Relaxed point defects in HfTa2N (P4/nmm)

Each is one defect in a periodic cell, named by the atoms that it adds and removes. Nearby atoms may have rearranged, and its site needn't be the most stable one. Unless it was free, the lattice is the bulk crystal's, which may come from another functional.

One interstitial N atom (Hf16N17Ta32), relaxed in r2SCAN with the lattice free:
65
Lattice="-6.5467 -6.5467 0 -6.5467 6.5467 0 6.5467 0 -11.2876" pbc="T T T"
N -0.822 -4.092 -10.256
N -4.099 -0.815 -10.256
Hf -5.734 0.82 -10.304
N -4.099 2.454 -10.256
N -0.822 5.732 -10.256
Hf -2.461 -2.454 -10.158
Hf 0.813 -2.454 -10.161
N -0.826 -0.82 -10.228
N 2.452 -0.82 -10.228
Hf -2.461 0.82 -10.161
Hf 4.086 0.82 -10.161
N -0.826 2.459 -10.228
N 2.452 2.459 -10.228
Hf -2.461 4.093 -10.158
Hf 0.813 4.093 -10.161
Hf 0.813 0.82 -10.12
N -5.734 0.82 -8.204
Ta -0.724 -4.19 -8.092
Ta -4.09 -4.083 -8.067
Ta -0.831 -0.824 -8.067
Ta 2.457 -0.824 -8.067
Ta -7.271 -0.718 -8.092
Ta -4.197 -0.718 -8.092
Ta -4.197 2.357 -8.092
Ta -0.831 2.463 -8.067
Ta -2.44 -5.727 -6.467
Ta -2.461 -2.454 -6.507
Ta 0.813 -2.475 -6.467
Ta -5.734 -2.433 -6.467
Ta -2.482 0.82 -6.467
Ta 0.813 0.82 -6.539
Ta -2.461 4.093 -6.507
Ta -5.734 0.82 -6.108
Ta -4.096 -4.089 -4.867
Ta -0.825 -0.818 -4.867
Ta -0.825 2.457 -4.867
Ta -4.096 5.729 -4.867
Ta -7.404 -0.85 -4.736
Ta -4.064 -0.85 -4.736
Ta -7.404 2.489 -4.736
Ta -4.064 2.489 -4.736
Ta 0.813 0.82 -3.27
Ta -5.734 -2.487 -3.219
Ta -2.461 -2.454 -3.215
Ta -9.04 0.82 -3.219
Ta -5.734 0.82 -3.194
Ta -2.427 0.82 -3.219
Ta -5.734 4.126 -3.219
Ta -2.461 4.093 -3.215
Hf -7.368 -4.093 -1.193
Hf -4.1 -4.093 -1.193
Hf -10.647 -0.814 -1.193
Hf -0.821 -0.814 -1.193
N -5.734 -5.727 -1.142
N -9.007 -2.454 -1.053
N -2.461 -2.454 -1.053
N -5.734 -2.438 -1.064
Hf -7.376 -0.823 -1.13
Hf -4.092 -0.823 -1.13
N -8.991 0.82 -1.064
N -2.477 0.82 -1.064
Hf -7.376 2.462 -1.13
Hf -4.092 2.462 -1.13
N -5.734 4.077 -1.064
N -5.734 0.82 -1.04
